Relaxed structures from a DFT study of In on Ge's site at the coherent twin boundary on (111) in Ge (Fd-3m)

They can include metastable forms, forms that only their symmetry keeps from distorting, and reference structures, such as a clean host or a free molecule. Many lattices were held, and may come from another functional. Learned potentials proposed many of the starting structures, and made any amorphous part.

A periodic cell with the fault and a point defect at one site (239 Ge and 1 In atoms, charge -1), relaxed in r2SCAN:
240
Lattice="12.0491 -6.9566 0 0 13.9131 0 0 0 32.8123" pbc="T T T"
Ge 10.046 -3.486 -0.001
Ge 4.008 0.002 -0.001
Ge 2.005 3.471 -0.001
Ge 10.047 3.487 -0.001
Ge 8.043 6.958 -0.001
Ge 2.004 10.444 -0.001
In 0.001 0.002 2.447
Ge 6.035 -3.484 2.455
Ge 10.044 -3.443 2.466
Ge 4.047 -0.02 2.465
Ge 8.033 0 2.451
Ge 2.006 3.515 2.465
Ge 6.015 3.473 2.455
Ge 10.008 3.465 2.465
Ge 8.004 6.936 2.466
Ge 0 6.97 2.455
Ge 4.016 6.957 2.451
Ge 2.041 10.421 2.465
Ge 8.046 -4.644 3.261
Ge 2.09 -1.204 3.298
Ge 6.053 -1.166 3.263
Ge 10.035 -1.133 3.263
Ge 4.006 2.313 3.261
Ge 8.015 2.3 3.262
Ge 0.002 2.414 3.299
Ge 2.016 5.825 3.263
Ge 5.999 5.791 3.263
Ge 9.962 5.752 3.298
Ge 0.001 9.291 3.261
Ge 4.036 9.257 3.262
Ge 8.035 -4.639 5.72
Ge 2.041 -1.178 5.733
Ge 6.027 -1.164 5.723
Ge 10.044 -1.155 5.723
Ge 4.014 2.317 5.72
Ge 8.027 2.32 5.723
Ge 0 2.357 5.734
Ge 2.005 5.802 5.723
Ge 6.022 5.792 5.723
Ge 10.008 5.779 5.733
Ge -0.001 9.279 5.72
Ge 4.021 9.276 5.723
Ge 10.048 -5.8 6.531
Ge 8.038 -2.318 6.543
Ge 2.003 1.157 6.531
Ge 6.024 1.156 6.543
Ge 10.039 1.164 6.543
Ge 4.012 4.639 6.543
Ge 2.011 8.12 6.543
Ge 6.026 8.112 6.543
Ge 0.001 11.602 6.531
Ge 4.032 -2.327 6.574
Ge 8.018 4.63 6.575
Ge 0.001 4.656 6.574
Ge 10.042 -5.797 9.012
Ge 4.03 -2.326 9.044
Ge 8.036 -2.319 9.023
Ge 2.009 1.16 9.012
Ge 6.024 1.157 9.023
Ge 10.04 1.163 9.023
Ge 4.014 4.638 9.023
Ge 8.02 4.631 9.044
Ge 0.001 4.653 9.044
Ge 2.01 8.119 9.023
Ge 6.027 8.114 9.023
Ge 0.001 11.595 9.012
Ge 8.035 -4.639 9.843
Ge 2.009 -1.16 9.839
Ge 0 2.321 9.84
Ge 4.014 2.317 9.844
Ge 10.039 5.796 9.839
Ge 0 9.279 9.844
Ge 6.031 -1.159 9.855
Ge 10.037 -1.154 9.855
Ge 8.03 2.313 9.855
Ge 2.012 5.803 9.855
Ge 6.017 5.798 9.855
Ge 4.019 9.269 9.855
Ge 8.035 -4.638 12.299
Ge 2.009 -1.159 12.295
Ge 6.029 -1.157 12.307
Ge 10.039 -1.157 12.307
Ge 0.001 2.319 12.295
Ge 4.016 2.319 12.299
Ge 8.033 2.315 12.307
Ge 2.012 5.8 12.307
Ge 6.022 5.799 12.308
Ge 10.042 5.798 12.295
Ge 0.001 9.277 12.299
Ge 4.018 9.272 12.307
Ge 6.026 -3.479 13.12
Ge 10.042 -3.479 13.118
Ge 0 0 13.116
Ge 4.015 -0.001 13.118
Ge 8.033 0 13.131
Ge 2.007 3.478 13.118
Ge 6.023 3.478 13.12
Ge 10.041 3.479 13.118
Ge 0 6.958 13.119
Ge 4.016 6.957 13.131
Ge 8.034 6.956 13.118
Ge 2.008 10.436 13.118
Ge 6.026 -3.478 15.577
Ge 10.042 -3.478 15.576
Ge 0 0 15.574
Ge 4.016 0 15.576
Ge 8.033 0 15.585
Ge 2.008 3.478 15.576
Ge 6.024 3.478 15.577
Ge 10.042 3.479 15.576
Ge 0.001 6.958 15.576
Ge 4.017 6.957 15.585
Ge 8.034 6.957 15.576
Ge 2.008 10.436 15.576
Ge 10.041 -5.797 16.396
Ge 4.016 -2.319 16.395
Ge 8.033 -2.32 16.397
Ge 2.007 1.159 16.396
Ge 6.023 1.16 16.397
Ge 10.042 1.161 16.397
Ge 0 4.638 16.395
Ge 4.016 4.636 16.397
Ge 8.032 4.638 16.395
Ge 2.007 8.117 16.397
Ge 6.026 8.116 16.397
Ge 0 11.595 16.396
Ge 10.041 -5.797 18.853
Ge 4.016 -2.319 18.853
Ge 8.033 -2.32 18.854
Ge 2.008 1.159 18.853
Ge 6.024 1.16 18.854
Ge 10.042 1.16 18.854
Ge 0 4.637 18.853
Ge 4.017 4.636 18.854
Ge 8.033 4.638 18.853
Ge 2.007 8.117 18.854
Ge 6.026 8.117 18.854
Ge 0 11.594 18.853
Ge 8.033 -4.638 19.674
Ge 2.007 -1.16 19.673
Ge 6.024 -1.159 19.67
Ge 10.04 -1.16 19.67
Ge -0.001 2.318 19.672
Ge 4.015 2.318 19.674
Ge 8.033 2.318 19.67
Ge 2.008 5.797 19.67
Ge 6.024 5.797 19.67
Ge 10.04 5.797 19.673
Ge 0 9.276 19.674
Ge 4.015 9.275 19.67
Ge 8.033 -4.637 22.128
Ge 2.009 -1.159 22.127
Ge 6.026 -1.158 22.124
Ge 10.041 -1.16 22.124
Ge 0.001 2.318 22.127
Ge 4.018 2.319 22.128
Ge 8.035 2.318 22.124
Ge 2.011 5.796 22.124
Ge 6.026 5.799 22.124
Ge 10.042 5.797 22.127
Ge 0.001 9.275 22.128
Ge 4.016 9.275 22.124
Ge 6.021 -3.477 22.945
Ge 10.041 -3.478 22.949
Ge 4.017 -0.001 22.949
Ge 8.033 -0.001 22.95
Ge 2.008 3.478 22.949
Ge 6.028 3.48 22.944
Ge 10.041 3.477 22.949
Ge 0 6.952 22.944
Ge 4.017 6.956 22.95
Ge 8.032 6.956 22.949
Ge 2.009 10.434 22.949
Ge 0 0 22.952
Ge 6.018 -3.475 25.42
Ge 10.04 -3.479 25.427
Ge 0 -0.001 25.431
Ge 4.017 0 25.427
Ge 8.033 -0.001 25.429
Ge 2.009 3.478 25.427
Ge 6.032 3.482 25.42
Ge 10.042 3.477 25.427
Ge 0 6.948 25.42
Ge 4.017 6.956 25.429
Ge 8.032 6.957 25.427
Ge 2.008 10.433 25.427
Ge 8.025 -4.633 26.237
Ge 4.026 2.324 26.237
Ge 0.001 9.265 26.237
Ge 2.011 -1.161 26.252
Ge 6.025 -1.159 26.253
Ge 10.042 -1.16 26.252
Ge 0.001 2.321 26.252
Ge 8.035 2.319 26.252
Ge 2.01 5.796 26.252
Ge 6.027 5.798 26.253
Ge 10.041 5.796 26.252
Ge 4.017 9.275 26.253
Ge 8.02 -4.631 28.686
Ge 2.007 -1.159 28.707
Ge 6.024 -1.158 28.71
Ge 10.04 -1.161 28.71
Ge 0 2.318 28.707
Ge 4.029 2.326 28.686
Ge 8.034 2.319 28.71
Ge 2.009 5.796 28.71
Ge 6.025 5.798 28.71
Ge 10.042 5.798 28.707
Ge 0 9.261 28.686
Ge 4.015 9.276 28.71
Ge 10.021 -5.785 29.502
Ge 4.016 -2.318 29.53
Ge 8.032 -2.319 29.527
Ge 2.029 1.172 29.502
Ge 6.025 1.162 29.527
Ge 10.043 1.159 29.527
Ge 0.001 4.637 29.53
Ge 4.019 4.637 29.527
Ge 8.035 4.639 29.53
Ge 2.007 8.115 29.527
Ge 6.025 8.118 29.527
Ge 0.001 11.571 29.502
Ge 10.04 -5.796 31.948
Ge 2.009 1.16 31.948
Ge 0 11.595 31.948
Ge 4.016 -2.318 31.991
Ge 8.039 -2.322 31.989
Ge 6.018 1.156 31.989
Ge 10.041 1.168 31.989
Ge 0 4.638 31.991
Ge 4.011 4.634 31.988
Ge 8.033 4.639 31.991
Ge 2.008 8.124 31.989
Ge 6.031 8.113 31.989
Ge 0.001 0.002 32.697
Ge 6.028 -3.479 32.806
Ge 8.034 0.001 32.802
Ge 6.023 3.478 32.806
Ge 0.001 6.96 32.806
Ge 4.017 6.957 32.802

A periodic cell with the fault and a point defect at one site (239 Ge and 1 In atoms, charge -1), relaxed in r2SCAN:
240
Lattice="12.0491 -6.9566 0 0 13.9131 0 0 0 32.8123" pbc="T T T"
Ge 6.024 -3.477 2.445
Ge 10.047 -3.485 2.44
Ge 4.009 -0.002 2.441
Ge 8.033 0 2.45
Ge 2.003 3.472 2.441
Ge 6.027 3.479 2.445
Ge 10.044 3.486 2.44
Ge 0.001 6.955 2.445
Ge 8.042 6.955 2.44
Ge 2.005 10.443 2.44
Ge 4.017 6.957 2.45
Ge 0 0 2.552
Ge 8.035 -4.638 3.26
Ge 2.01 -1.159 3.302
Ge 6.02 -1.156 3.262
Ge 10.043 -1.166 3.262
Ge 0.001 2.32 3.302
Ge 4.016 2.319 3.26
Ge 8.039 2.323 3.262
Ge 2.009 5.791 3.262
Ge 6.032 5.8 3.262
Ge 10.042 5.797 3.302
Ge 0.001 9.277 3.26
Ge 4.012 9.28 3.262
Ge 8.034 -4.639 5.719
Ge 2.028 -1.172 5.745
Ge 6.025 -1.163 5.721
Ge 10.043 -1.158 5.721
Ge 0 2.342 5.745
Ge 4.015 2.317 5.719
Ge 8.03 2.319 5.721
Ge 2.006 5.798 5.721
Ge 6.024 5.794 5.721
Ge 10.021 5.785 5.745
Ge 0 9.277 5.719
Ge 4.019 9.276 5.721
Ge 10.043 -5.798 6.545
Ge 8.036 -2.319 6.542
Ge 2.008 1.159 6.545
Ge 6.024 1.157 6.542
Ge 10.041 1.161 6.542
Ge 4.015 4.638 6.542
Ge 2.01 8.118 6.542
Ge 6.026 8.114 6.542
Ge 0.001 11.596 6.546
Ge 4.029 -2.326 6.566
Ge 8.021 4.63 6.566
Ge 0.001 4.652 6.566
Ge 10.04 -5.796 9.023
Ge 4.024 -2.323 9.039
Ge 8.035 -2.319 9.022
Ge 2.011 1.16 9.023
Ge 6.025 1.158 9.022
Ge 10.041 1.16 9.022
Ge 0.001 4.646 9.038
Ge 4.016 4.637 9.022
Ge 8.026 4.633 9.039
Ge 2.01 8.117 9.022
Ge 6.026 8.115 9.022
Ge 0.001 11.592 9.023
Ge 8.032 -4.638 9.847
Ge 2.009 -1.161 9.846
Ge 0 2.319 9.846
Ge 4.017 2.318 9.847
Ge 10.04 5.796 9.846
Ge 0 9.274 9.847
Ge 6.029 -1.159 9.852
Ge 10.038 -1.157 9.851
Ge 8.032 2.314 9.852
Ge 2.012 5.799 9.851
Ge 6.02 5.798 9.852
Ge 4.017 9.27 9.852
Ge 8.033 -4.637 12.301
Ge 2.009 -1.159 12.3
Ge 6.028 -1.158 12.305
Ge 10.039 -1.158 12.305
Ge 0.001 2.319 12.3
Ge 4.018 2.319 12.301
Ge 8.034 2.316 12.305
Ge 2.012 5.798 12.305
Ge 6.023 5.799 12.305
Ge 10.042 5.797 12.3
Ge 0.001 9.275 12.301
Ge 4.017 9.273 12.305
Ge 6.024 -3.478 13.121
Ge 10.041 -3.479 13.12
Ge 0 0 13.12
Ge 4.017 0 13.12
Ge 8.033 -0.001 13.127
Ge 2.009 3.478 13.12
Ge 6.025 3.478 13.121
Ge 10.041 3.478 13.12
Ge 0 6.956 13.12
Ge 4.017 6.956 13.128
Ge 8.033 6.956 13.12
Ge 2.008 10.435 13.12
Ge 6.024 -3.478 15.578
Ge 10.041 -3.479 15.577
Ge 0 0 15.577
Ge 4.017 0 15.577
Ge 8.033 0 15.583
Ge 2.009 3.478 15.577
Ge 6.026 3.478 15.577
Ge 10.042 3.478 15.577
Ge 0 6.956 15.577
Ge 4.017 6.957 15.583
Ge 8.033 6.957 15.577
Ge 2.008 10.435 15.577
Ge 10.041 -5.797 16.397
Ge 4.016 -2.319 16.397
Ge 8.032 -2.321 16.397
Ge 2.008 1.159 16.397
Ge 6.024 1.16 16.397
Ge 10.042 1.159 16.397
Ge 0 4.637 16.397
Ge 4.016 4.636 16.397
Ge 8.033 4.638 16.397
Ge 2.007 8.116 16.397
Ge 6.025 8.116 16.398
Ge 0 11.594 16.397
Ge 10.041 -5.797 18.854
Ge 4.016 -2.318 18.855
Ge 8.032 -2.32 18.854
Ge 2.009 1.16 18.854
Ge 6.024 1.161 18.854
Ge 10.042 1.16 18.854
Ge 0 4.637 18.854
Ge 4.017 4.637 18.854
Ge 8.033 4.638 18.854
Ge 2.007 8.116 18.854
Ge 6.025 8.117 18.854
Ge 0 11.594 18.854
Ge 8.032 -4.638 19.675
Ge 2.007 -1.159 19.673
Ge 6.024 -1.158 19.671
Ge 10.039 -1.16 19.67
Ge -0.001 2.318 19.673
Ge 4.015 2.319 19.675
Ge 8.033 2.318 19.671
Ge 2.009 5.796 19.67
Ge 6.024 5.798 19.671
Ge 10.041 5.797 19.673
Ge -0.001 9.275 19.675
Ge 4.014 9.274 19.671
Ge 8.032 -4.637 22.129
Ge 2.007 -1.158 22.128
Ge 6.024 -1.156 22.124
Ge 10.039 -1.16 22.124
Ge 0 2.319 22.127
Ge 4.017 2.32 22.129
Ge 8.035 2.319 22.124
Ge 2.01 5.796 22.124
Ge 6.025 5.8 22.124
Ge 10.042 5.799 22.128
Ge 0 9.275 22.129
Ge 4.014 9.275 22.124
Ge 6.019 -3.475 22.942
Ge 6.028 3.481 22.942
Ge -0.001 6.951 22.942
Ge 10.041 -3.478 22.95
Ge -0.001 0 22.955
Ge 4.015 0 22.95
Ge 8.032 0 22.951
Ge 2.007 3.479 22.95
Ge 10.04 3.479 22.95
Ge 4.016 6.957 22.951
Ge 8.032 6.956 22.951
Ge 2.008 10.436 22.95
Ge 6.014 -3.472 25.417
Ge 10.04 -3.479 25.428
Ge 0 0 25.434
Ge 4.014 0.002 25.428
Ge 8.032 0.001 25.43
Ge 2.008 3.477 25.428
Ge 6.034 3.485 25.417
Ge 10.042 3.479 25.428
Ge -0.001 6.945 25.417
Ge 4.016 6.957 25.43
Ge 8.034 6.958 25.429
Ge 2.006 10.435 25.428
Ge 8.02 -4.629 26.232
Ge 4.03 2.328 26.232
Ge 0 9.261 26.232
Ge 2.008 -1.159 26.26
Ge 6.022 -1.156 26.252
Ge 10.04 -1.161 26.252
Ge 0 2.319 26.26
Ge 8.036 2.321 26.252
Ge 2.009 5.795 26.252
Ge 6.028 5.8 26.252
Ge 10.042 5.798 26.26
Ge 4.014 9.277 26.252
Ge 8.017 -4.629 28.678
Ge 2.001 -1.156 28.718
Ge 6.021 -1.156 28.709
Ge 10.039 -1.164 28.709
Ge 0 2.311 28.718
Ge 4.031 2.327 28.678
Ge 8.036 2.32 28.709
Ge 2.009 5.793 28.709
Ge 6.027 5.8 28.709
Ge 10.047 5.801 28.718
Ge -0.001 9.258 28.678
Ge 4.011 9.276 28.709
Ge 10.009 -5.778 29.512
Ge 4.013 -2.316 29.529
Ge 8.027 -2.319 29.525
Ge 2.041 1.178 29.512
Ge 6.027 1.165 29.525
Ge 10.044 1.155 29.524
Ge 0 4.634 29.528
Ge 4.022 4.638 29.525
Ge 8.037 4.64 29.528
Ge 2.005 8.112 29.525
Ge 6.022 8.121 29.524
Ge 0 11.558 29.512
Ge 9.959 -5.751 31.95
Ge 4.004 -2.311 31.991
Ge 8.014 -2.3 31.988
Ge 10.034 1.133 31.987
Ge 2.09 1.206 31.95
Ge 6.051 1.167 31.987
Ge 0 4.623 31.99
Ge 8.046 4.645 31.99
Ge 4.036 4.657 31.988
Ge 2.015 8.09 31.987
Ge 5.998 8.123 31.987
Ge 0 11.5 31.95
Ge 6.015 -3.472 32.796
Ge 10.009 -3.463 32.786
In 0.001 0 32.802
Ge 4.047 0.022 32.786
Ge 8.034 0 32.801
Ge 10.046 3.442 32.786
Ge 2.042 3.493 32.786
Ge 6.036 3.485 32.796
Ge 0 6.945 32.796
Ge 4.017 6.957 32.801
Ge 8.004 6.978 32.785
Ge 2.005 10.4 32.786
